Relaxed structures: Pmmn Ag3Sn(001) on I-42d AgAlTe2(110)

4 cells of Ag3Sn(001) on 2 of AgAlTe2(110), with [1-10] along [1-11]; the film is strained by −1.9% and −4.2% in the plane and +4.2% along its normal. The learned potential PET-MAD placed the film on the substrate, for up to three pairs of terminations. DFT then relaxed up to 6 Å on each side of the interface, with the rest of the substrate held and the rest of the film rigid, and the same atoms of each slab alone.

The interface (90 Ag, 18 Al, 24 Sn and 36 Te atoms), relaxed in r2SCAN+rVV10:
168
Lattice="7.5008 0 0 3.2092 14.3747 0 0 0 50.4" pbc="T T F"
Te 7.702 2.845 7.635
Te 5.556 10.032 7.635
Te 2.62 6.29 8.282
Te 7.975 13.478 8.282
Ag 7.16 0.499 8.903
Al 2.142 3.804 8.897
Ag 5.014 7.686 8.903
Al 7.497 10.992 8.897
Ag 6.844 3.458 10.184
Ag 4.699 10.646 10.184
Te 3.977 2.705 10.373
Te 9.332 9.892 10.373
Al 3.734 0.082 10.461
Al 9.089 7.269 10.461
Te 6.652 6.293 10.608
Te 4.506 13.481 10.608
Te 2.865 6.362 12.596
Te 8.22 13.549 12.596
Al 0 0 12.687
Ag 2.677 3.594 12.687
Al 5.355 7.187 12.687
Ag 8.033 10.781 12.687
Te 7.579 2.622 12.778
Te 5.434 9.81 12.778
Te 6.507 6.216 14.837
Te 4.361 13.403 14.837
Ag 3.75 0 14.928
Al 6.428 3.594 14.928
Ag 1.605 7.187 14.928
Al 4.282 10.781 14.928
Te 3.938 2.768 15.019
Te 9.293 9.956 15.019
Te 7.688 2.768 17.078
Te 5.542 9.956 17.078
Ag 0 0 17.169
Al 2.677 3.594 17.169
Ag 5.355 7.187 17.169
Al 8.033 10.781 17.169
Te 2.756 6.216 17.259
Te 8.111 13.403 17.259
Te 3.829 2.622 19.319
Te 9.184 9.81 19.319
Al 3.75 0 19.409
Ag 6.428 3.594 19.409
Al 1.605 7.187 19.409
Ag 4.282 10.781 19.409
Te 6.615 6.362 19.5
Te 4.469 13.549 19.5
Te 2.875 6.306 21.534
Te 8.235 13.527 21.516
Ag 7.983 10.758 21.62
Al 0.006 0.013 21.655
Te 7.611 2.639 21.699
Al 5.349 7.181 21.666
Te 5.384 9.798 21.732
Ag 2.761 3.511 21.767
Ag 3.679 0.07 23.706
Ag 9.039 7.279 23.726
Al 6.417 3.593 23.829
Al 4.159 10.79 23.826
Te 4.306 13.414 23.832
Te 6.479 6.235 23.866
Te 9.169 10.011 23.999
Te 3.968 2.785 24.166
Te 7.909 2.568 25.733
Te 2.619 6.079 26.023
Te 5.377 10.097 26.025
Al 7.838 11.081 26.015
Te 8.03 13.704 26.142
Ag 5.378 7.119 26.281
Ag 3.279 14.151 26.466
Al 2.915 3.468 26.617
Ag 4.383 1.538 28.193
Sn 6.705 3.276 28.288
Sn 5.374 13.969 28.314
Ag 1.454 5.085 28.503
Sn 8.492 10.325 28.458
Ag 3.175 12.2 28.52
Sn 3.787 6.947 28.604
Ag 6.128 8.658 28.581
Ag 1.85 2.341 29.159
Ag 4.08 4.135 29.185
Ag 6.353 5.926 29.17
Ag 7.036 0.621 29.282
Ag 8.039 13.154 29.256
Ag 8.673 7.734 29.439
Ag 5.83 11.387 29.385
Ag 3.495 9.562 29.475
Ag 3.331 0.569 30.887
Ag 5.547 2.355 31.003
Ag 7.88 4.125 30.962
Ag 9.474 11.391 31.029
Ag 2.667 5.908 31.068
Ag 7.233 9.592 31.081
Ag 4.276 13.162 31.072
Ag 4.981 7.762 31.19
Ag 0.731 1.474 31.86
Ag 5.281 5.019 31.872
Sn 2.987 3.221 32.004
Sn 7.55 6.805 31.973
Ag 2.322 8.65 32.026
Sn 4.62 10.48 32.022
Ag 6.907 12.311 31.98
Sn 9.166 14.075 31.958
Sn 6.764 3.265 33.741
Sn 3.816 6.859 33.741
Sn 8.368 10.452 33.741
Sn 5.42 14.046 33.741
Ag 4.486 1.468 33.832
Ag 1.538 5.062 33.832
Ag 6.091 8.655 33.832
Ag 3.143 12.249 33.832
Ag 7.101 0.571 34.733
Ag 1.871 2.364 34.734
Ag 4.152 4.165 34.733
Ag 6.424 5.958 34.734
Ag 8.705 7.758 34.733
Ag 3.476 9.552 34.734
Ag 5.757 11.352 34.733
Ag 8.029 13.145 34.734
Ag 3.354 0.571 36.429
Ag 5.624 2.365 36.429
Ag 7.906 4.165 36.429
Ag 2.676 5.958 36.429
Ag 4.958 7.758 36.429
Ag 7.228 9.552 36.429
Ag 9.511 11.352 36.429
Ag 4.28 13.146 36.429
Ag 0.735 1.466 37.33
Ag 5.288 5.06 37.33
Ag 2.34 8.654 37.33
Ag 6.893 12.248 37.33
Sn 3.013 3.263 37.423
Sn 7.566 6.857 37.423
Sn 4.618 10.451 37.423
Sn 9.17 14.044 37.423
Sn 6.76 3.266 39.084
Sn 3.812 6.86 39.084
Sn 8.365 10.454 39.084
Sn 5.417 14.047 39.084
Ag 4.485 1.47 39.215
Ag 1.537 5.064 39.215
Ag 6.09 8.657 39.215
Ag 3.142 12.251 39.215
Ag 7.082 0.561 40.095
Ag 1.882 2.375 40.09
Ag 4.134 4.155 40.095
Ag 6.435 5.968 40.09
Ag 8.686 7.748 40.095
Ag 3.487 9.562 40.09
Ag 5.738 11.342 40.095
Ag 8.04 13.156 40.09
Ag 3.361 0.589 41.817
Ag 5.609 2.354 41.823
Ag 7.913 4.183 41.817
Ag 2.661 5.947 41.823
Ag 4.965 7.777 41.817
Ag 7.213 9.541 41.823
Ag 9.518 11.37 41.817
Ag 4.265 13.135 41.823
Ag 0.735 1.472 42.589
Ag 5.287 5.066 42.589
Ag 2.339 8.66 42.589
Ag 6.892 12.254 42.589
Sn 3.005 3.27 42.809
Sn 7.558 6.864 42.809
Sn 4.61 10.458 42.809
Sn 9.163 14.051 42.809

The strained slab of Pmmn Ag3Sn(001) alone (72 Ag and 24 Sn atoms), relaxed in r2SCAN+rVV10:
96
Lattice="7.5008 0 0 3.2092 14.3747 0 0 0 28" pbc="T T F"
Sn 6.717 3.283 6.741
Sn 3.769 6.876 6.74
Sn 8.321 10.471 6.739
Sn 5.373 14.064 6.74
Ag 4.44 1.487 6.978
Ag 1.493 5.08 6.979
Ag 6.046 8.674 6.978
Ag 3.096 12.268 6.978
Ag 7.071 0.603 7.739
Ag 1.809 2.369 7.738
Ag 4.123 4.198 7.74
Ag 6.363 5.962 7.737
Ag 8.677 7.792 7.738
Ag 3.414 9.556 7.737
Ag 5.728 11.385 7.738
Ag 7.966 13.15 7.738
Ag 3.292 0.575 9.463
Ag 5.591 2.397 9.464
Ag 7.845 4.168 9.464
Ag 2.642 5.991 9.466
Ag 4.897 7.762 9.462
Ag 7.195 9.585 9.464
Ag 9.45 11.356 9.462
Ag 4.247 13.178 9.464
Ag 5.245 5.08 10.349
Ag 2.296 8.674 10.349
Ag 6.849 12.267 10.349
Ag 0.692 1.486 10.35
Sn 2.969 3.282 10.418
Sn 7.521 6.877 10.418
Sn 4.573 10.47 10.418
Sn 9.125 14.063 10.418
Ag 4.446 1.487 12.25
Sn 6.723 3.284 12.159
Ag 1.498 5.081 12.25
Sn 3.775 6.878 12.159
Ag 6.05 8.674 12.25
Sn 8.328 10.472 12.159
Ag 3.102 12.268 12.25
Sn 5.38 14.065 12.159
Ag 7.06 0.59 13.151
Ag 1.831 2.384 13.152
Ag 4.112 4.184 13.151
Ag 6.383 5.977 13.152
Ag 8.665 7.778 13.151
Ag 3.435 9.571 13.152
Ag 5.716 11.371 13.151
Ag 7.988 13.165 13.152
Ag 3.313 0.59 14.846
Ag 5.583 2.384 14.846
Ag 7.866 4.184 14.846
Ag 2.635 5.978 14.846
Ag 4.918 7.778 14.846
Ag 7.188 9.571 14.846
Ag 9.47 11.371 14.846
Ag 4.24 13.165 14.846
Ag 0.695 1.486 15.748
Ag 5.247 5.079 15.748
Ag 2.299 8.673 15.748
Ag 6.852 12.267 15.748
Sn 2.972 3.283 15.841
Sn 7.525 6.876 15.841
Sn 4.577 10.47 15.841
Sn 9.13 14.063 15.841
Sn 6.72 3.285 17.502
Sn 3.772 6.879 17.502
Sn 8.324 10.473 17.502
Sn 5.376 14.066 17.502
Ag 4.445 1.489 17.633
Ag 1.497 5.083 17.633
Ag 6.049 8.677 17.633
Ag 3.101 12.27 17.633
Ag 7.041 0.58 18.513
Ag 1.842 2.394 18.508
Ag 4.093 4.174 18.513
Ag 6.394 5.987 18.508
Ag 8.646 7.768 18.513
Ag 3.446 9.581 18.508
Ag 5.698 11.361 18.513
Ag 7.999 13.175 18.508
Ag 3.32 0.609 20.234
Ag 5.568 2.373 20.241
Ag 7.873 4.202 20.234
Ag 2.62 5.967 20.241
Ag 4.925 7.796 20.234
Ag 7.173 9.56 20.241
Ag 9.477 11.389 20.234
Ag 4.225 13.154 20.241
Ag 0.694 1.492 21.006
Ag 5.247 5.085 21.006
Ag 2.299 8.679 21.006
Ag 6.851 12.273 21.006
Sn 2.965 3.289 21.227
Sn 7.517 6.883 21.227
Sn 4.569 10.477 21.227
Sn 9.122 14.07 21.227
